Relaxed structures from a DFT study of Al(acac) adsorbed on Al/Ir-terminated IrAl(110)

They can include metastable forms and reference structures, such as a clean host or a free molecule. Learned potentials proposed many of the starting structures, and made any amorphous part.

A slab (Al33C5H7Ir32O2), relaxed in rev-vdW-DF2 with the first 32 atoms held:
79
Lattice="10.4141 0 0 -3.4714 9.8185 0 0 0 27.5" pbc="T T F"
Ir 0.868 1.227 6
Al 3.471 1.227 6
Ir 6.075 1.227 6
Al 8.678 1.227 6
Al 0 3.682 6
Ir 2.603 3.682 6
Al 5.207 3.682 6
Ir 7.81 3.682 6
Ir -0.868 6.136 6
Al 1.736 6.136 6
Ir 4.339 6.136 6
Al 6.943 6.136 6
Al -1.736 8.591 6
Ir 0.868 8.591 6
Al 3.471 8.591 6
Ir 6.075 8.591 6
Al 0 0 8.126
Ir 2.603 0 8.126
Al 5.207 0 8.126
Ir 7.81 0 8.126
Ir -0.868 2.455 8.126
Al 1.736 2.455 8.126
Ir 4.339 2.455 8.126
Al 6.943 2.455 8.126
Al -1.736 4.909 8.126
Ir 0.868 4.909 8.126
Al 3.471 4.909 8.126
Ir 6.075 4.909 8.126
Ir -2.603 7.364 8.126
Al 0 7.364 8.126
Ir 2.603 7.364 8.126
Al 5.207 7.364 8.126
Ir 0.882 1.212 10.209
Ir 6.064 1.238 10.205
Ir 2.617 3.676 10.204
Ir 7.806 3.683 10.197
Ir -0.872 6.141 10.199
Ir 4.341 6.134 10.198
Ir 0.849 8.6 10.209
Ir 6.079 8.59 10.199
Al 3.471 1.227 10.309
Al 8.679 1.226 10.264
Al -0.005 3.685 10.278
Al 5.214 3.693 10.271
Al 1.734 6.138 10.265
Al 6.942 6.136 10.279
Al -1.743 8.581 10.281
Al 3.474 8.589 10.279
Ir 7.839 0.009 12.277
Ir 9.517 2.444 12.274
Ir 0.866 4.942 12.278
Ir 6.072 4.906 12.286
Ir 2.603 7.336 12.276
Ir 7.807 7.359 12.289
Ir 2.613 0.012 12.38
Al 1.672 2.503 12.421
Ir 4.336 2.454 12.355
Al 1.795 9.779 12.43
Al 6.925 2.448 12.545
Al -1.731 4.902 12.513
Al 3.47 4.893 12.544
Al 5.197 7.366 12.513
Al 0.022 0.008 12.552
Al -0.001 7.386 12.55
Al 3.425 1.23 14.342
O 2.335 2.211 15.446
O 4.602 0.809 15.677
H 1.772 4.732 16.084
C 2.775 2.905 16.447
H 6.972 1.471 16.697
C 4.857 1.599 16.673
C 1.873 4.002 16.906
C 4.017 2.657 17.051
H 0.865 3.598 17.085
C 6.134 1.316 17.396
H 6.162 0.256 17.688
H 2.245 4.507 17.804
H 4.321 3.284 17.887
H 6.269 1.953 18.277

A slab (Al33C5H7Ir32O2), relaxed in rev-vdW-DF2 with the first 32 atoms held:
79
Lattice="10.4141 0 0 -3.4714 9.8185 0 0 0 27.5" pbc="T T F"
Ir 0.868 1.227 6
Al 3.471 1.227 6
Ir 6.075 1.227 6
Al 8.678 1.227 6
Al 0 3.682 6
Ir 2.603 3.682 6
Al 5.207 3.682 6
Ir 7.81 3.682 6
Ir -0.868 6.136 6
Al 1.736 6.136 6
Ir 4.339 6.136 6
Al 6.943 6.136 6
Al -1.736 8.591 6
Ir 0.868 8.591 6
Al 3.471 8.591 6
Ir 6.075 8.591 6
Al 0 0 8.126
Ir 2.603 0 8.126
Al 5.207 0 8.126
Ir 7.81 0 8.126
Ir -0.868 2.455 8.126
Al 1.736 2.455 8.126
Ir 4.339 2.455 8.126
Al 6.943 2.455 8.126
Al -1.736 4.909 8.126
Ir 0.868 4.909 8.126
Al 3.471 4.909 8.126
Ir 6.075 4.909 8.126
Ir -2.603 7.364 8.126
Al 0 7.364 8.126
Ir 2.603 7.364 8.126
Al 5.207 7.364 8.126
Ir 0.853 1.242 10.209
Ir 6.085 1.217 10.204
Ir 2.599 3.684 10.199
Ir 7.83 3.673 10.209
Ir -0.865 6.133 10.199
Ir 4.337 6.14 10.197
Ir 0.871 8.59 10.198
Ir 6.061 8.597 10.205
Al 3.47 1.228 10.265
Al 8.679 1.228 10.309
Al 0.008 3.693 10.281
Al 5.203 3.685 10.279
Al 1.736 6.137 10.279
Al 6.944 6.136 10.265
Al -1.732 8.589 10.279
Al 3.464 8.58 10.271
Ir 2.63 0.01 12.276
Ir 4.309 2.445 12.278
Ir 0.871 4.914 12.289
Ir 6.075 4.939 12.275
Ir 7.812 7.333 12.278
Ir 2.607 7.368 12.286
Ir 7.811 0.002 12.354
Ir 9.538 2.442 12.381
Al 6.878 2.497 12.423
Al -3.413 9.774 12.427
Al 5.223 0.006 12.544
Al 3.48 4.907 12.513
Al -0.005 7.372 12.513
Al 5.208 7.382 12.544
Al 1.714 2.447 12.551
Al 8.678 4.886 12.552
Al 8.678 1.26 14.344
O 7.405 1.888 15.504
O 9.534 0.27 15.623
H 4.865 1.484 16.183
C 6.938 1.18 16.484
H 6.303 7.583 16.504
C 5.434 9.513 16.601
C 7.623 0.079 17.02
C 5.602 1.608 16.996
H 5.625 2.682 17.23
C 6.167 8.384 17.25
H 7.175 8.718 17.536
H 3.688 9.348 17.837
H 5.282 1.035 17.873
H 5.638 7.986 18.123

A slab (Al33C5H7Ir32O2), relaxed in rev-vdW-DF2 with the first 32 atoms held:
79
Lattice="10.4141 0 0 -3.4714 9.8185 0 0 0 27.5" pbc="T T F"
Ir 0.868 1.227 6
Al 3.471 1.227 6
Ir 6.075 1.227 6
Al 8.678 1.227 6
Al 0 3.682 6
Ir 2.603 3.682 6
Al 5.207 3.682 6
Ir 7.81 3.682 6
Ir -0.868 6.136 6
Al 1.736 6.136 6
Ir 4.339 6.136 6
Al 6.943 6.136 6
Al -1.736 8.591 6
Ir 0.868 8.591 6
Al 3.471 8.591 6
Ir 6.075 8.591 6
Al 0 0 8.126
Ir 2.603 0 8.126
Al 5.207 0 8.126
Ir 7.81 0 8.126
Ir -0.868 2.455 8.126
Al 1.736 2.455 8.126
Ir 4.339 2.455 8.126
Al 6.943 2.455 8.126
Al -1.736 4.909 8.126
Ir 0.868 4.909 8.126
Al 3.471 4.909 8.126
Ir 6.075 4.909 8.126
Ir -2.603 7.364 8.126
Al 0 7.364 8.126
Ir 2.603 7.364 8.126
Al 5.207 7.364 8.126
Ir 0.853 1.242 10.209
Ir 6.085 1.217 10.204
Ir 2.599 3.684 10.199
Ir 7.83 3.673 10.209
Ir -0.865 6.133 10.199
Ir 4.337 6.14 10.197
Ir 0.871 8.59 10.197
Ir 6.061 8.597 10.205
Al 3.47 1.228 10.265
Al 8.679 1.227 10.309
Al 0.007 3.692 10.282
Al 5.203 3.685 10.279
Al 1.736 6.137 10.279
Al 6.944 6.136 10.265
Al -1.732 8.589 10.279
Al 3.463 8.58 10.27
Ir 2.63 0.01 12.276
Ir 4.308 2.445 12.278
Ir 0.871 4.914 12.289
Ir 6.075 4.939 12.274
Ir 7.811 7.333 12.277
Ir 2.606 7.367 12.286
Ir 7.81 0.001 12.353
Ir 9.538 2.441 12.382
Al 6.877 2.497 12.422
Al -3.414 9.774 12.429
Al 5.223 0.006 12.543
Al 3.48 4.907 12.513
Al -0.005 7.372 12.513
Al 5.207 7.382 12.544
Al 1.714 2.447 12.551
Al 8.678 4.885 12.552
Al 8.668 1.262 14.343
O 7.385 1.92 15.476
O 9.484 0.269 15.646
H 4.824 1.55 16.105
C 6.887 1.228 16.451
H 6.192 7.586 16.56
C 5.357 9.532 16.617
C 5.547 1.679 16.93
C 7.545 0.122 17.01
H 5.578 2.758 17.145
C 6.059 8.4 17.293
H 7.069 8.719 17.591
H 5.203 1.126 17.81
H 3.587 9.405 17.823
H 5.51 8.023 18.163

A slab (Al33C5H7Ir32O2), relaxed in rev-vdW-DF2 with the first 32 atoms held:
79
Lattice="10.4141 0 0 -3.4714 9.8185 0 0 0 27.5" pbc="T T F"
Ir 0.868 1.227 6
Al 3.471 1.227 6
Ir 6.075 1.227 6
Al 8.678 1.227 6
Al 0 3.682 6
Ir 2.603 3.682 6
Al 5.207 3.682 6
Ir 7.81 3.682 6
Ir -0.868 6.136 6
Al 1.736 6.136 6
Ir 4.339 6.136 6
Al 6.943 6.136 6
Al -1.736 8.591 6
Ir 0.868 8.591 6
Al 3.471 8.591 6
Ir 6.075 8.591 6
Al 0 0 8.126
Ir 2.603 0 8.126
Al 5.207 0 8.126
Ir 7.81 0 8.126
Ir -0.868 2.455 8.126
Al 1.736 2.455 8.126
Ir 4.339 2.455 8.126
Al 6.943 2.455 8.126
Al -1.736 4.909 8.126
Ir 0.868 4.909 8.126
Al 3.471 4.909 8.126
Ir 6.075 4.909 8.126
Ir -2.603 7.364 8.126
Al 0 7.364 8.126
Ir 2.603 7.364 8.126
Al 5.207 7.364 8.126
Ir 0.87 1.224 10.198
Ir 6.071 1.231 10.199
Ir 2.608 3.68 10.199
Ir 7.792 3.691 10.209
Ir -0.878 6.147 10.205
Ir 4.354 6.121 10.209
Ir 0.864 8.592 10.197
Ir 6.088 8.585 10.204
Al 3.471 1.227 10.279
Al 8.677 1.229 10.265
Al 0.003 3.679 10.279
Al 5.2 3.671 10.281
Al 1.736 6.136 10.265
Al 6.943 6.136 10.309
Al -1.728 8.602 10.271
Al 3.467 8.594 10.279
Ir 7.809 0.032 12.278
Ir 9.546 2.426 12.276
Ir 4.336 2.45 12.289
Ir 0.897 4.919 12.277
Ir 2.575 7.354 12.274
Ir -0.87 9.815 12.286
Al -1.675 4.869 12.428
Ir 6.084 4.921 12.381
Al 5.145 7.411 12.422
Ir 7.809 7.364 12.355
Al 1.726 2.457 12.513
Al -0.017 7.357 12.545
Al 1.741 9.811 12.513
Al 6.942 9.802 12.544
Al 6.943 2.477 12.551
Al 3.493 4.918 12.552
Al 6.91 6.132 14.343
O 5.875 7.115 15.494
O 8.114 5.656 15.638
H 5.38 9.628 16.213
C 6.357 7.773 16.5
H 0.114 6.255 16.595
C -1.998 6.42 16.64
C 5.491 8.876 17.013
C 7.61 7.487 17.064
H 4.482 8.487 17.213
C -0.705 6.097 17.316
H -0.686 5.029 17.58
H -2.465 8.089 17.905
H 5.899 9.351 17.911
H -0.532 6.709 18.208

A slab (Al33C5H7Ir32O2), relaxed in rev-vdW-DF2 with the first 32 atoms held:
79
Lattice="10.4141 0 0 -3.4714 9.8185 0 0 0 27.5" pbc="T T F"
Ir 0.868 1.227 6
Al 3.471 1.227 6
Ir 6.075 1.227 6
Al 8.678 1.227 6
Al 0 3.682 6
Ir 2.603 3.682 6
Al 5.207 3.682 6
Ir 7.81 3.682 6
Ir -0.868 6.136 6
Al 1.736 6.136 6
Ir 4.339 6.136 6
Al 6.943 6.136 6
Al -1.736 8.591 6
Ir 0.868 8.591 6
Al 3.471 8.591 6
Ir 6.075 8.591 6
Al 0 0 8.126
Ir 2.603 0 8.126
Al 5.207 0 8.126
Ir 7.81 0 8.126
Ir -0.868 2.455 8.126
Al 1.736 2.455 8.126
Ir 4.339 2.455 8.126
Al 6.943 2.455 8.126
Al -1.736 4.909 8.126
Ir 0.868 4.909 8.126
Al 3.471 4.909 8.126
Ir 6.075 4.909 8.126
Ir -2.603 7.364 8.126
Al 0 7.364 8.126
Ir 2.603 7.364 8.126
Al 5.207 7.364 8.126
Ir 0.883 1.212 10.209
Ir 6.065 1.238 10.204
Ir 2.618 3.675 10.205
Ir 7.807 3.683 10.198
Ir -0.871 6.14 10.199
Ir 4.342 6.133 10.197
Ir 0.848 8.6 10.209
Ir 6.08 8.589 10.199
Al 3.471 1.227 10.309
Al 8.681 1.227 10.265
Al -0.003 3.684 10.28
Al 5.215 3.692 10.271
Al 1.735 6.136 10.264
Al 6.943 6.135 10.279
Al -1.743 8.58 10.281
Al 3.476 8.588 10.278
Ir 7.843 0.01 12.278
Ir 9.521 2.444 12.277
Ir 0.868 4.939 12.277
Ir 6.072 4.905 12.286
Ir 2.604 7.332 12.273
Ir 7.808 7.359 12.289
Ir 2.611 0.013 12.381
Al 1.68 2.497 12.432
Ir 4.341 2.451 12.354
Al 1.804 9.773 12.421
Al 6.928 2.448 12.544
Al -1.73 4.901 12.514
Al 3.471 4.89 12.545
Al 5.198 7.366 12.512
Al 0.022 0.007 12.55
Al 0.001 7.387 12.552
Al 3.501 1.178 14.343
O 4.801 0.441 15.409
O 2.762 2.148 15.705
H 7.39 0.704 15.97
C 5.351 1.073 16.397
C 3.46 2.633 16.685
H 2.669 4.598 16.745
C 6.69 0.563 16.813
C 4.741 2.171 17.023
H 3.162 9.296 16.985
C 2.808 3.749 17.435
H 7.078 1.069 17.703
H 5.263 2.653 17.847
H 1.803 3.437 17.754
H 3.394 4.073 18.301
